Relaxed surfaces of InAsO4 (Cmcm)

Miller indices refer to the conventional cell with roughly a = 5.5 Å, b = 8.3 Å, c = 6.9 Å. A slab's termination, or an adsorbate's site, needn't be the most stable one. Unless it was free, the lattice is the bulk crystal's, which may come from another functional.

A (112) slab (8 As, 8 In and 32 O atoms), relaxed in r2SCAN:
48
Lattice="4.9613 0 0 -1.3297 11.5053 0 0 0 26.2739" pbc="T T F"
O 3.876 9.047 7.828
O 1.813 11.042 8.021
O 3.374 2.864 8.361
O 4.31 5.491 8.377
As 3.243 10.412 8.658
O 0.513 0.322 8.843
In 2.341 1.206 9.001
In 3.703 7.356 9.05
As 4.193 4.039 9.269
O 0.767 3.4 9.647
O 1.759 6.943 9.718
O 2.835 9.66 10.112
O 3.422 4.474 10.7
O -0.445 7.633 11.012
O 2.533 1.551 11.129
As 1.185 7.164 11.28
O 0.324 10.55 11.471
In 1.745 3.608 11.553
In 3.595 9.429 12.033
O 1.187 5.697 12.161
As 2.425 0.264 12.295
O 1.843 8.264 12.337
O 0.1 2.847 12.597
O 2.684 11.31 12.724
O 2.764 3.901 13.55
O 1.716 0.859 13.677
O 3.605 6.947 13.937
As 4.352 3.441 13.979
O -0.701 9.514 14.113
In 1.853 5.782 14.241
In 0.071 0.098 14.721
O 0.162 4.661 14.803
As -0.699 8.047 14.994
O 4.245 2.155 15.145
O 0.931 7.578 15.262
O 2.025 10.737 15.574
O 2.612 5.551 16.162
O 1.048 0.306 16.627
O 3.688 8.268 16.556
As 1.254 11.172 17.005
In 1.745 7.855 17.224
In 4.436 2.499 17.273
O 1.303 3.383 17.431
As 2.204 4.799 17.616
O 3.403 0.841 17.913
O 1.137 9.72 17.897
O 3.634 4.169 18.253
O 1.572 6.164 18.446

A (111) slab (12 As, 12 In and 48 O atoms), relaxed in r2SCAN:
72
Lattice="8.4686 0 0 -2.1276 9.6918 0 0 0 25.8326" pbc="T T F"
O 3.988 8.549 7.093
O 5.588 3.283 7.221
O -0.326 1.581 7.997
O 2.997 4.071 8.058
In 5.688 9.263 8.057
O 6.32 7.21 8.203
O 1.521 9.026 8.237
As 4.588 3.588 8.445
As 3.045 8.413 8.487
O -0.131 4.186 8.919
O 3.133 6.842 9.143
In 1.688 5.18 9.176
O 4.363 2.038 9.341
As -0.032 2.574 9.326
O -1.074 9.135 9.448
In 2.714 0.746 9.474
As -1.106 7.386 9.51
O 0.444 6.835 9.561
O 4.045 9.361 9.563
O 5.238 4.577 9.675
O 1.535 2.366 9.914
O 7.49 2.189 10.724
In 5.564 1.254 10.907
In 4.505 6.043 10.853
O 6.512 7.015 10.947
O 2.582 4.972 11.128
O 3.693 0.091 11.287
O 3.751 7.669 11.915
O 1.177 0.411 12.144
O 4.749 2.774 12.103
O 0.084 5.226 12.143
As 1.655 4.834 12.561
O 6.641 0.479 12.674
As 0.568 9.674 12.684
In -0.103 1.905 12.822
O 5.501 5.311 12.772
In -1.212 6.604 13.01
O 1.653 3.198 13.06
As 4.459 8.526 13.148
O 0.513 8.029 13.159
As 5.498 3.675 13.272
O 7.07 3.283 13.69
O 2.405 5.734 13.73
O 5.977 8.098 13.689
O 3.403 0.84 13.918
O 3.461 8.418 14.545
O 4.572 3.537 14.704
O 0.641 1.493 14.886
In 1.59 7.255 14.925
In 2.649 2.466 14.98
O -0.337 6.32 15.109
O 5.618 6.143 15.919
O 1.915 3.932 16.157
As -0.209 1.122 16.322
O 6.71 1.673 16.272
O 0.982 8.839 16.27
In 4.44 7.763 16.359
O 6.1 9.066 16.385
As -1.282 5.935 16.507
O 2.791 6.471 16.491
O 4.02 1.667 16.69
In 5.466 3.329 16.656
O 7.285 4.323 16.913
As 4.108 0.096 17.345
As 2.565 4.921 17.388
O 0.834 1.299 17.629
O 3.505 9.175 17.595
O 4.157 4.438 17.775
O -0.989 6.928 17.835
In -0.662 8.938 17.776
O 1.565 5.226 18.612
O 1.038 9.652 18.74

A (130) slab (10 As, 10 In and 40 O atoms), relaxed in r2SCAN:
60
Lattice="6.8631 0 0 0 9.3294 0 0 0 26.6166" pbc="T T F"
O 1.887 6.708 6.673
O 3.211 4.275 7.599
As 1.85 5.27 7.574
O 0.414 4.409 7.709
O 4.799 7.689 7.802
In 2.716 7.923 8.221
O 2.397 0.594 8.461
O 2.078 6.022 9.155
O 6.853 1.722 9.424
As 5.306 7.286 9.35
O 5.38 5.591 9.498
As 1.58 1.352 9.723
In 0.04 3.921 9.734
In 3.574 4.477 9.734
O 6.708 7.967 9.956
O 2.117 2.946 10.072
O 3.895 7.83 10.186
O 5.03 3.153 10.509
O 1.758 0.38 11.139
O 0.425 5.113 11.449
O 5.097 0.624 11.679
O 3.301 5.274 11.675
As 5.08 2.305 11.994
In -0.001 8.617 11.967
In 3.436 8.58 12.099
As 1.788 5.573 12.282
O 1.695 7.286 12.464
O 6.545 2.716 12.677
O 3.683 2.655 12.82
O 5.176 7.419 12.785
O 0.252 0.242 13.796
O 1.744 4.808 13.831
O 3.113 0.18 13.939
O 5.127 4.941 14.153
As 5.219 6.653 14.335
In 0.004 3.646 14.517
As 1.648 0.592 14.622
In 3.431 3.609 14.65
O 1.665 2.273 14.938
O 6.733 6.953 14.942
O 3.856 7.114 15.167
O 5.19 2.517 15.478
O 1.599 9.074 16.108
O 0.463 4.396 16.431
O 5.549 9.28 16.545
O 3.277 4.26 16.66
As 5.012 1.545 16.893
In 0.142 7.749 16.883
In 3.472 8.305 16.883
O 1.949 6.636 17.118
O 3.422 1.175 17.192
As 1.875 4.94 17.266
O 5.509 6.204 17.462
O 5.828 2.302 18.155
In 6.148 4.304 18.395
O 1.367 4.538 18.814
O 3.846 7.817 18.908
As 5.282 6.957 19.042
O 6.642 7.951 19.018
O 5.318 5.518 19.944
